Relaxed crystal structures

GaAl4As5 (R3m), relaxed in r2SCAN:
{"group": "R3m", "cell": {"a": 4.009, "c": 49.258}, "sites": [["Al", "3a", 0, 0, 0], ["Al", "3a", 0, 0, 0.2], ["Al", "3a", 0, 0, 0.4666], ["Al", "3a", 0, 0, 0.6], ["Ga", "3a", 0, 0, 0.7336], ["As", "3a", 0, 0, 0.0501], ["As", "3a", 0, 0, 0.2501], ["As", "3a", 0, 0, 0.5165], ["As", "3a", 0, 0, 0.6499], ["As", "3a", 0, 0, 0.7834]]}

GaAl4As5 (P21), relaxed in HSE06:
{"group": "P2_1", "cell": {"a": 6.938, "b": 6.589, "c": 10.621, "beta": 109.06}, "sites": [["Ga", "2a", 0.2665, 0, 0.2], ["Al", "2a", 0.4662, -0.001, 0.5998], ["Al", "2a", 0.6667, -0.0009, 0.0001], ["Al", "2a", 0.8668, -0.0007, 0.4], ["Al", "2a", 0.0666, -0.0009, 0.8001], ["As", "2a", 0.2672, 0.3749, 0.2001], ["As", "2a", 0.4666, 0.3735, 0.5999], ["As", "2a", 0.6669, 0.3736, 0.0001], ["As", "2a", 0.8672, 0.3737, 0.3999], ["As", "2a", 0.0673, 0.3737, 0.8]]}
